Relaxed surfaces of InScB2O6 (R-3)

Miller indices refer to the conventional cell with roughly a = 4.8 Å, c = 15.4 Å. A slab's termination, or an adsorbate's site, needn't be the most stable one. Unless it was free, the lattice is the bulk crystal's, which may come from another functional.

A (10-14) slab (8 B, 4 In, 24 O and 4 Sc atoms), relaxed in r2SCAN:
40
Lattice="4.8038 0 0 0 7.5547 0 0 0 25.031" pbc="T T F"
O 0.796 3.153 7.542
O 4.046 6.897 7.461
B 4.736 0.231 8.203
O 1.332 0.288 8.178
B 0.032 4.035 8.208
O 3.442 4.011 8.163
Sc 2.31 2.18 8.361
In 2.447 5.964 8.374
O 4.066 1.139 9.042
O 0.65 4.983 9.057
O 1.732 2.453 10.3
O 3.126 6.218 10.395
In 4.771 1.412 11.071
B 2.409 3.334 11.127
O 3.782 3.355 11.105
Sc 0.031 5.192 11.073
O 1.022 7.07 11.089
B 2.396 7.102 11.156
O 1.699 4.196 11.92
O 3.038 0.454 11.961
O 0.703 1.75 13.111
O 4.168 5.492 13.07
O 3.424 2.591 13.926
B 4.797 2.612 13.904
B 0.006 6.398 13.875
O 1.38 6.43 13.942
Sc 2.371 0.754 13.958
In 2.435 4.534 13.96
O 4.08 7.282 14.636
O 0.67 3.493 14.731
O 1.752 0.963 15.974
O 3.139 4.807 15.989
Sc 0.092 3.766 16.67
In 4.759 7.536 16.657
B 2.37 1.91 16.823
B 2.47 5.715 16.828
O 3.764 1.935 16.868
O 1.07 5.657 16.853
O 1.605 2.792 17.489
O 3.16 6.604 17.57

A (10-14) slab (8 B, 4 In, 24 O and 4 Sc atoms), relaxed in r2SCAN with the first 20 atoms held:
40
Lattice="4.8038 0 0 0 7.5547 0 0 0 27.3636" pbc="T T F"
O 1.744 1.008 11.441
O 3.12 4.796 11.48
In 0 0 12.27
B 2.402 1.891 12.267
O 3.778 1.922 12.285
Sc 0 3.777 12.27
O 1.025 5.633 12.254
B 2.402 5.663 12.272
O 1.683 2.758 13.059
O 3.06 6.547 13.099
O 0.718 0.296 14.304
O 4.146 4.062 14.265
O 3.427 1.133 15.078
B 0 1.163 15.097
In 2.402 3.055 15.094
B 0 4.946 15.091
O 1.377 4.976 15.11
Sc 2.402 6.832 15.094
O 0.658 2.047 15.923
O 4.085 5.813 15.884
O 4.023 5.485 8.619
O 0.806 1.723 8.711
O 3.44 2.563 9.313
O 1.322 6.398 9.331
B 0.03 2.595 9.381
B 4.725 6.355 9.375
Sc 2.319 0.72 9.5
In 2.425 4.507 9.495
O 0.635 3.541 10.236
O 4.078 7.267 10.227
O 3.127 3.342 17.137
O 1.766 7.068 17.128
Sc 0.083 2.334 17.863
In 4.781 6.102 17.869
B 2.372 0.46 17.983
O 1.08 4.211 18.032
B 2.481 4.254 17.988
O 3.766 0.492 18.051
O 1.596 1.332 18.652
O 3.183 5.124 18.744

A (01-12) slab (6 B, 3 In, 18 O and 3 Sc atoms), relaxed in r2SCAN:
30
Lattice="4.8038 0 0 0 5.8307 0 0 0 25.8745" pbc="T T F"
O 1.159 4.929 7.724
B 4.683 4.877 8.076
O 3.848 0.179 8.266
O 4.035 3.683 8.448
Sc 2.398 4.772 9.227
In 4.729 1.838 9.281
O 1.75 2.799 9.921
O 0.838 0.062 10.228
B 2.376 2.318 11.066
O 3.754 2.352 11.113
O 3.469 5.306 11.083
B 0.039 5.294 11.167
O 1.675 1.83 12.137
O 0.671 4.648 12.211
Sc 0 2.809 12.937
In 2.402 5.725 12.937
O 4.133 0.971 13.663
O 3.128 3.789 13.737
B 4.765 0.324 14.708
O 1.334 0.313 14.791
O 1.049 3.267 14.761
B 2.428 3.301 14.808
O 3.965 5.557 15.647
O 3.054 2.82 15.953
Sc 2.405 0.847 16.647
In 0.075 3.781 16.593
O 0.768 1.936 17.427
O 0.955 5.44 17.608
B 0.121 0.742 17.799
O 3.644 0.69 18.15

A (10-17) slab (24 B, 12 In, 72 O and 12 Sc atoms), relaxed in r2SCAN:
120
Lattice="9.6075 0 0 -2.4019 10.9787 0 0 0 26.6677" pbc="T T F"
O 0.961 0.664 7.459
O 5.725 0.692 7.54
O 8.265 1.167 7.485
B 0.002 1.504 7.785
B 4.857 1.631 7.983
O 3.542 1.484 8.064
In 7.454 2.919 8.181
O 0.062 2.743 8.432
O 1.566 7.959 8.357
O 6.396 8.039 8.414
O 5.441 2.861 8.475
Sc 4.695 10.697 8.513
Sc -0.009 10.967 8.586
O 3.687 8.947 8.815
B 2.287 8.952 8.902
B 7.133 9.048 8.936
O -1.09 9.069 8.903
O 7.971 4.544 9.338
O 3.102 4.465 9.474
O 1.686 10.028 9.548
O 6.475 10.137 9.529
In 4.836 7.322 9.578
In 0.007 7.377 9.565
O 5.81 5.432 9.836
O 0.992 5.485 9.876
B 2.386 5.508 9.898
B 7.176 5.527 9.883
O 6.553 0.725 10.291
Sc 0.132 3.64 10.331
Sc 4.668 3.65 10.328
O 1.718 0.774 10.37
O 3.02 6.62 10.467
O 7.818 6.587 10.476
B 2.405 1.826 10.936
B 7.181 1.807 10.894
O 8.554 1.878 10.852
O 3.774 1.834 10.951
In 9.577 0.004 11.38
O 6.452 2.857 11.384
O 5.526 8.102 11.441
In 2.387 10.949 11.368
O 1.695 2.88 11.466
O 0.693 8.084 11.462
O -1.391 9.13 11.896
O 3.427 9.112 11.886
B -0.018 9.156 11.943
B 4.799 9.158 11.937
O -0.651 4.428 12.204
O 4.134 4.439 12.276
Sc 2.423 7.29 12.371
Sc 7.233 7.306 12.391
O 0.645 10.239 12.464
O 5.445 10.25 12.461
B 0.002 5.468 12.828
O 6.181 5.533 12.821
O 1.381 5.512 12.858
B 4.801 5.491 12.851
O 5.515 0.827 13.247
O 0.717 0.864 13.258
In 7.193 3.673 13.272
In 2.414 3.684 13.395
O -0.717 6.492 13.41
O 4.092 6.529 13.421
O 3.427 1.824 13.846
O 8.227 1.844 13.81
B -0.002 1.888 13.84
B 4.806 1.866 13.817
O 1.761 8.085 14.206
O 6.561 8.097 14.204
Sc 2.375 0.051 14.277
Sc 7.184 0.067 14.296
O 5.473 2.918 14.392
O 0.651 2.928 14.464
B 2.406 9.177 14.731
B 7.223 9.179 14.725
O -1.01 9.205 14.772
O 3.778 9.223 14.782
O 7.912 4.477 15.202
O 1.68 10.233 15.227
O 6.512 10.252 15.206
O 3.155 4.5 15.284
In 0.031 7.353 15.288
In 4.819 7.387 15.3
O 5.834 5.523 15.716
B 7.203 5.531 15.732
O 1.054 5.479 15.816
B 2.426 5.549 15.773
O 6.588 0.737 16.2
O 1.79 0.77 16.192
Sc -0.132 3.716 16.337
Sc 4.939 3.706 16.34
O 7.889 6.582 16.297
O 3.055 6.632 16.377
B 2.431 1.83 16.785
B 7.221 1.849 16.77
O 3.797 1.924 16.832
O 8.615 1.871 16.792
In 4.772 0.034 17.089
O 0.73 8.198 17.139
O 5.519 8.308 17.12
In 7.198 10.958 17.103
O 6.505 2.892 17.194
O 1.636 2.813 17.33
B 0.072 9.287 17.732
O -1.312 9.267 17.765
B 4.919 9.384 17.766
O 3.519 9.388 17.852
Sc 7.214 7.368 18.082
O 4.167 4.496 18.192
O -0.062 4.614 18.235
Sc 2.51 7.638 18.155
O 0.81 10.297 18.254
O 5.64 10.376 18.311
In 2.154 4.438 18.487
O 6.065 5.873 18.604
B 4.751 5.726 18.685
B -0.002 5.853 18.882
O 3.882 6.664 19.128
O 1.343 6.19 19.182
O -0.961 6.693 19.208
